Relaxed surfaces of MoFeCl6 (P-62m)

Miller indices refer to the conventional cell with roughly a = 6.1 Å, c = 12.3 Å. A slab's termination, or an adsorbate's site, needn't be the most stable one. Unless it was free, the lattice is the bulk crystal's, which may come from another functional.

A (10-10) slab (48 Cl, 8 Fe and 8 Mo atoms), relaxed in r2SCAN+rVV10+U:
64
Lattice="13.6216 0 0 -8.0931 10.9567 0 0 0 23.2338" pbc="T T F"
Cl 3.742 0.496 7.303
Cl 7.232 0.834 7.333
Cl -1.824 3.304 7.303
Cl 1.808 3.584 7.267
Cl 6.506 5.974 7.303
Cl -3.626 6.313 7.333
Cl 0.94 8.783 7.303
Cl 4.573 9.062 7.267
Cl 10.318 0.353 8.945
Fe 5.474 0.678 8.95
Cl 0.512 1.014 8.937
Mo 2.762 2.039 8.946
Cl 5.011 3.031 8.945
Mo -0.001 3.434 8.946
Cl 8.735 3.814 8.95
Fe -2.707 4.806 8.95
Cl -0.539 5.831 8.945
Fe 8.239 6.156 8.95
Cl 3.276 6.493 8.937
Mo 5.527 7.518 8.946
Cl -5.846 8.509 8.945
Mo 2.763 8.912 8.946
Cl -2.122 9.292 8.95
Fe 0.057 10.285 8.95
Cl 3.736 0.494 10.591
Cl 7.233 0.837 10.567
Cl -1.823 3.298 10.591
Cl 1.814 3.595 10.618
Cl 6.5 5.972 10.591
Cl -3.624 6.315 10.567
Cl 0.942 8.777 10.591
Cl 4.578 9.073 10.618
Cl 10.417 0.559 12.643
Cl 0.432 0.856 12.616
Cl 5.118 3.233 12.643
Cl -0.44 6.038 12.643
Cl 3.196 6.334 12.616
Cl -5.739 8.712 12.643
Cl 8.616 3.577 12.666
Cl -2.242 9.055 12.666
Cl 3.629 0.292 14.289
Mo 12.239 0.695 14.288
Cl 7.353 1.075 14.285
Fe 9.532 2.068 14.283
Cl -1.921 3.093 14.289
Fe 6.857 3.418 14.283
Cl 1.894 3.754 14.297
Mo 4.145 4.779 14.288
Cl 6.394 5.771 14.289
Mo 1.381 6.174 14.288
Cl -3.504 6.554 14.285
Fe -1.325 7.546 14.283
Cl 0.843 8.571 14.289
Fe -4 8.896 14.283
Cl 4.659 9.233 14.297
Mo -6.712 10.257 14.288
Cl 10.416 0.566 15.93
Cl 5.124 3.236 15.93
Cl 8.614 3.574 15.9
Cl -0.442 6.044 15.93
Cl -5.733 8.714 15.93
Cl -2.243 9.052 15.9
Cl 0.427 0.846 15.966
Cl 3.191 6.324 15.966

A (21-30) slab (144 Cl, 24 Fe and 24 Mo atoms), relaxed in r2SCAN+rVV10+U with the first 76 atoms held:
192
Lattice="20.2844 0 0 5.7024 19.4664 0 0 0 28.3776" pbc="T T F"
Cl 11.273 0.847 11.946
Cl 7.663 5.74 11.906
Cl 3.982 10.58 11.946
Cl 20.657 15.474 11.906
Cl 19.128 3.023 12.4
Cl 15.57 7.774 12.4
Cl 11.837 12.757 12.4
Cl 8.279 17.507 12.4
Cl 5.039 3.775 12.537
Cl 18.032 13.508 12.537
Cl 21.723 8.675 12.557
Cl 14.432 18.408 12.557
Cl 18.778 6.469 12.993
Cl 11.487 16.202 12.993
Cl 2.148 1.609 13.053
Cl 15.142 11.342 13.053
Fe 9.244 1.199 13.168
Mo 7.425 3.628 13.168
Mo 5.569 6.106 13.168
Fe 3.75 8.535 13.168
Fe 22.238 10.932 13.168
Mo 20.419 13.361 13.168
Mo 18.562 15.839 13.168
Fe 16.743 18.268 13.168
Cl 16.276 0.886 13.316
Cl 12.717 5.637 13.316
Cl 8.985 10.62 13.316
Cl 5.426 15.37 13.316
Cl 9.796 3.449 13.789
Cl 6.064 8.432 13.789
Cl 22.79 13.182 13.789
Cl 19.057 18.165 13.789
Cl 12.304 9.217 13.915
Cl 25.297 18.95 13.915
Cl 15.913 4.323 13.954
Cl 8.622 14.056 13.954
Cl 7.217 1.517 14.409
Cl 3.484 6.5 14.409
Cl 20.21 11.25 14.409
Cl 16.478 16.233 14.409
Cl 9.68 7.251 14.546
Cl 22.673 16.984 14.546
Cl 13.37 2.418 14.566
Cl 6.079 12.151 14.566
Cl 10.425 0.212 15.002
Cl 3.134 9.945 15.002
Cl 6.789 5.085 15.062
Cl 19.782 14.818 15.062
Fe 15.681 2.278 15.176
Fe 13.885 4.675 15.176
Mo 12.066 7.104 15.177
Mo 10.209 9.582 15.177
Fe 8.39 12.011 15.176
Fe 6.594 14.408 15.176
Mo 25.059 16.837 15.177
Mo 23.203 19.315 15.177
Cl 20.916 4.363 15.325
Cl 17.358 9.113 15.325
Cl 13.625 14.096 15.325
Cl 10.067 18.846 15.325
Cl 17.995 2.175 15.797
Cl 14.437 6.925 15.797
Cl 10.704 11.908 15.797
Cl 7.146 16.658 15.797
Cl 3.951 2.96 15.923
Cl 16.944 12.693 15.923
Cl 20.554 7.799 15.963
Cl 13.263 17.532 15.963
Cl 15.416 0.243 16.418
Cl 11.858 4.993 16.418
Cl 8.125 9.976 16.418
Cl 4.567 14.726 16.418
Cl 1.327 0.994 16.554
Cl 18.011 5.894 16.575
Cl 14.32 10.727 16.554
Cl 10.72 15.627 16.575
Cl 15.335 0.187 7.269
Cl 11.781 4.931 7.269
Cl 8.044 9.92 7.269
Cl 4.49 14.664 7.269
Cl 11.361 8.51 7.849
Cl 24.354 18.244 7.849
Cl 14.976 3.621 7.908
Cl 7.685 13.354 7.908
Cl 12.436 1.718 8.523
Cl 8.744 6.55 8.485
Cl 5.145 11.451 8.523
Cl 21.737 16.283 8.485
Fe 14.747 1.577 9.131
Fe 12.95 3.975 9.131
Mo 11.129 6.404 9.124
Mo 9.274 8.88 9.124
Fe 7.456 11.31 9.131
Fe 5.659 13.709 9.131
Mo 24.122 16.137 9.124
Mo 22.268 18.613 9.124
Cl 19.994 3.674 9.297
Cl 16.437 8.421 9.297
Cl 12.703 13.407 9.297
Cl 9.146 18.155 9.297
Cl 17.063 1.473 9.743
Cl 13.501 6.228 9.743
Cl 9.772 11.206 9.743
Cl 6.21 15.961 9.743
Cl 3.016 2.259 9.885
Cl 19.624 7.103 9.936
Cl 16.009 11.992 9.885
Cl 12.333 16.836 9.936
Cl 10.921 4.295 10.369
Cl 7.192 9.273 10.369
Cl 23.914 14.028 10.369
Cl 20.185 19.006 10.369
Cl 0.401 0.3 10.515
Cl 17.084 5.2 10.545
Cl 13.394 10.033 10.515
Cl 9.793 14.933 10.545
Cl 14.133 2.99 10.965
Cl 10.496 7.863 11.018
Cl 6.842 12.723 10.965
Cl 23.49 17.596 11.018
Mo 2.784 0.152 11.158
Mo 0.928 2.629 11.158
Fe 19.394 5.058 11.159
Fe 17.598 7.457 11.159
Mo 15.777 9.885 11.158
Mo 13.922 12.362 11.158
Fe 12.103 14.792 11.159
Fe 10.307 17.19 11.159
Cl 8.077 2.16 11.308
Cl 4.343 7.144 11.308
Cl 21.071 11.893 11.308
Cl 17.337 16.878 11.308
Cl 21.71 4.955 11.775
Cl 18.149 9.708 11.775
Cl 14.419 14.688 11.775
Cl 10.858 19.442 11.775
Cl 15.066 3.688 17.009
Cl 7.775 13.421 17.009
Cl 11.43 8.562 17.071
Cl 24.423 18.295 17.071
Mo 3.712 0.846 17.186
Mo 1.856 3.325 17.186
Fe 20.322 5.753 17.185
Fe 18.525 8.152 17.185
Mo 16.706 10.58 17.186
Mo 14.849 13.058 17.186
Fe 13.031 15.486 17.185
Fe 11.234 17.885 17.185
Cl 9.006 2.861 17.356
Cl 5.278 7.839 17.356
Cl 22 12.594 17.356
Cl 18.271 17.572 17.356
Cl 6.082 0.667 17.813
Cl 2.35 5.649 17.813
Cl 19.075 10.4 17.813
Cl 15.343 15.382 17.813
Cl 12.205 1.545 17.989
Cl 8.6 6.442 17.963
Cl 4.914 11.279 17.989
Cl 21.594 16.175 17.963
Cl 20.059 3.722 18.431
Cl 16.502 8.47 18.431
Cl 12.768 13.455 18.431
Cl 9.211 18.204 18.431
Cl 5.97 4.472 18.601
Cl 22.657 9.375 18.605
Cl 18.964 14.206 18.601
Cl 15.366 19.108 18.605
Cl 19.702 7.161 19.018
Cl 12.411 16.895 19.018
Cl 3.062 2.293 19.083
Cl 16.055 12.027 19.083
Fe 10.178 1.9 19.214
Mo 8.36 4.327 19.221
Mo 6.503 6.807 19.221
Fe 4.684 9.234 19.214
Fe 23.171 11.633 19.214
Mo 21.353 14.06 19.221
Mo 19.496 16.54 19.221
Fe 17.678 18.967 19.214
Cl 10.732 4.147 19.839
Cl 6.997 9.133 19.839
Cl 23.725 13.88 19.839
Cl 19.99 18.866 19.839
Cl 8.157 2.217 20.463
Cl 4.42 7.205 20.463
Cl 21.15 11.95 20.463
Cl 17.414 16.938 20.463
Cl 11.361 0.913 21.045
Cl 4.07 10.646 21.045
Cl 7.725 5.787 21.113
Cl 20.719 15.52 21.113

A (11-20) slab (96 Cl, 16 Fe and 16 Mo atoms), relaxed in r2SCAN+rVV10+U with the first 48 atoms held:
128
Lattice="10.628 0 0 0 24.3223 0 0 0 27.6081" pbc="T T F"
Mo 5.314 1.548 12.253
Fe 5.314 4.583 12.253
Fe 5.314 7.578 12.253
Mo 5.314 10.613 12.253
Mo 5.314 13.709 12.253
Fe 5.314 16.744 12.253
Fe 5.314 19.74 12.253
Mo 5.314 22.774 12.253
Cl 3.673 3.113 13.201
Cl 6.955 3.113 13.201
Cl 3.673 9.048 13.201
Cl 6.955 9.048 13.201
Cl 3.673 15.274 13.201
Cl 6.955 15.274 13.201
Cl 3.673 21.209 13.201
Cl 6.955 21.209 13.201
Cl 0 3.113 13.427
Cl 0 9.048 13.427
Cl 0 15.274 13.427
Cl 0 21.21 13.427
Cl 5.314 6.081 14.121
Cl 5.314 18.242 14.121
Cl 5.314 0 14.182
Cl 5.314 12.161 14.182
Cl 1.67 0 14.358
Cl 8.959 0 14.358
Cl 1.618 6.081 14.388
Cl 9.01 6.081 14.388
Cl 1.67 12.161 14.358
Cl 8.959 12.161 14.358
Cl 1.618 18.242 14.388
Cl 9.01 18.242 14.388
Mo 0 1.548 15.322
Fe 0 4.583 15.321
Fe 0 7.578 15.321
Mo 0 10.613 15.322
Mo 0 13.709 15.322
Fe 0 16.744 15.321
Fe 0 19.74 15.321
Mo 0 22.774 15.322
Cl 1.641 3.113 16.269
Cl 8.987 3.113 16.269
Cl 1.641 9.048 16.269
Cl 8.987 9.048 16.269
Cl 1.641 15.274 16.269
Cl 8.987 15.274 16.269
Cl 1.641 21.209 16.269
Cl 8.987 21.209 16.269
Cl 0 3.115 7.27
Cl 0 9.046 7.27
Cl 0 15.277 7.27
Cl 0 21.207 7.27
Cl 1.665 0 8.185
Cl 8.963 0 8.185
Cl 1.616 6.081 8.233
Cl 9.012 6.081 8.233
Cl 1.665 12.161 8.185
Cl 8.963 12.161 8.185
Cl 1.616 18.242 8.233
Cl 9.012 18.242 8.233
Mo 0 1.547 9.16
Fe 0 4.582 9.166
Fe 0 7.579 9.166
Mo 0 10.614 9.16
Mo 0 13.708 9.16
Fe 0 16.743 9.166
Fe 0 19.74 9.166
Mo 0 22.776 9.16
Cl 1.642 3.111 10.108
Cl 8.986 3.111 10.108
Cl 1.642 9.051 10.108
Cl 8.986 9.051 10.108
Cl 1.642 15.272 10.108
Cl 8.986 15.272 10.108
Cl 1.642 21.212 10.108
Cl 8.986 21.212 10.108
Cl 5.314 3.114 10.359
Cl 5.314 9.047 10.359
Cl 5.314 15.275 10.359
Cl 5.314 21.208 10.359
Cl 0 6.081 11.034
Cl 0 18.242 11.034
Cl 0 0 11.09
Cl 0 12.161 11.09
Cl 3.651 0 11.278
Cl 6.977 0 11.278
Cl 3.698 6.081 11.317
Cl 6.93 6.081 11.317
Cl 3.651 12.161 11.278
Cl 6.977 12.161 11.278
Cl 3.698 18.242 11.317
Cl 6.93 18.242 11.317
Cl 5.314 3.111 16.515
Cl 5.314 9.05 16.515
Cl 5.314 15.272 16.515
Cl 5.314 21.212 16.515
Cl 0 6.081 17.188
Cl 0 18.242 17.188
Cl 0 0 17.25
Cl 0 12.161 17.25
Cl 3.64 0 17.458
Cl 6.988 0 17.458
Cl 3.696 6.081 17.475
Cl 6.932 6.081 17.475
Cl 3.64 12.161 17.458
Cl 6.988 12.161 17.458
Cl 3.696 18.242 17.475
Cl 6.932 18.242 17.475
Mo 5.314 1.549 18.413
Fe 5.314 4.582 18.408
Fe 5.314 7.579 18.408
Mo 5.314 10.612 18.413
Mo 5.314 13.71 18.413
Fe 5.314 16.743 18.408
Fe 5.314 19.741 18.408
Mo 5.314 22.773 18.413
Cl 3.675 3.115 19.362
Cl 6.953 3.115 19.362
Cl 3.675 9.046 19.362
Cl 6.953 9.046 19.362
Cl 3.675 15.276 19.362
Cl 6.953 15.276 19.362
Cl 3.675 21.207 19.362
Cl 6.953 21.207 19.362
Cl 5.314 0 20.341
Cl 5.314 6.081 20.274
Cl 5.314 12.161 20.341
Cl 5.314 18.242 20.274

A (11-21) slab (48 Cl, 8 Fe and 8 Mo atoms), relaxed in r2SCAN+rVV10+U with the first 32 atoms held:
64
Lattice="10.628 0 0 -5.314 12.5422 0 0 0 29.4021" pbc="T T F"
Cl 0 12.271 11.788
Cl -1.67 9.025 11.929
Cl 1.67 9.025 11.929
Mo 0 7.288 12.485
Cl -1.641 5.539 13.021
Cl 1.641 5.539 13.021
Cl 0 2.437 13.187
Cl 5.314 5.484 13.24
Mo 0 10.29 13.243
Cl 3.696 2.371 13.446
Cl 6.932 2.371 13.446
Fe 5.314 0.69 13.985
Cl -1.641 11.576 14.544
Cl 1.641 11.576 14.544
Fe 5.314 3.595 14.718
Cl 0 8.317 14.734
Cl 5.314 11.52 14.763
Cl 3.645 8.274 14.904
Cl 6.984 8.274 14.904
Mo 5.314 6.537 15.46
Cl 3.673 4.788 15.996
Cl 6.955 4.788 15.996
Cl 5.314 1.686 16.162
Cl 0 4.733 16.215
Mo 5.314 9.54 16.218
Cl 1.618 1.621 16.421
Cl 9.01 1.621 16.421
Fe 5.314 12.482 16.96
Cl -3.673 10.825 17.519
Cl 3.673 10.825 17.519
Fe 0 2.845 17.693
Cl 5.314 7.567 17.709
Cl 5.314 7.232 7.277
Cl 0 0.466 8.809
Cl -3.661 9.735 8.952
Cl 3.661 9.735 8.952
Mo 5.314 7.886 9.437
Cl 3.625 6.513 10.142
Cl 7.003 6.513 10.142
Mo 5.314 11.009 10.249
Cl 0 6.23 10.272
Cl 1.617 3.113 10.471
Cl 9.011 3.113 10.471
Fe 0 1.42 10.998
Cl -3.672 12.308 11.56
Cl 3.672 12.308 11.56
Fe 0 4.34 11.73
Cl 5.314 9.02 11.706
Cl 0 10.624 17.537
Cl -1.68 7.484 17.913
Cl 1.68 7.484 17.913
Mo 0 5.763 18.454
Fe 5.314 2.315 18.664
Cl -1.64 4.009 18.984
Cl 1.64 4.009 18.984
Cl 0 0.925 19.132
Mo 0 8.779 19.185
Cl 5.314 4.373 19.298
Cl 3.665 0.832 19.409
Cl 6.963 0.832 19.409
Fe 0 11.721 19.584
Cl -1.612 10.144 20.438
Cl 1.612 10.144 20.438
Cl 0 6.824 20.697
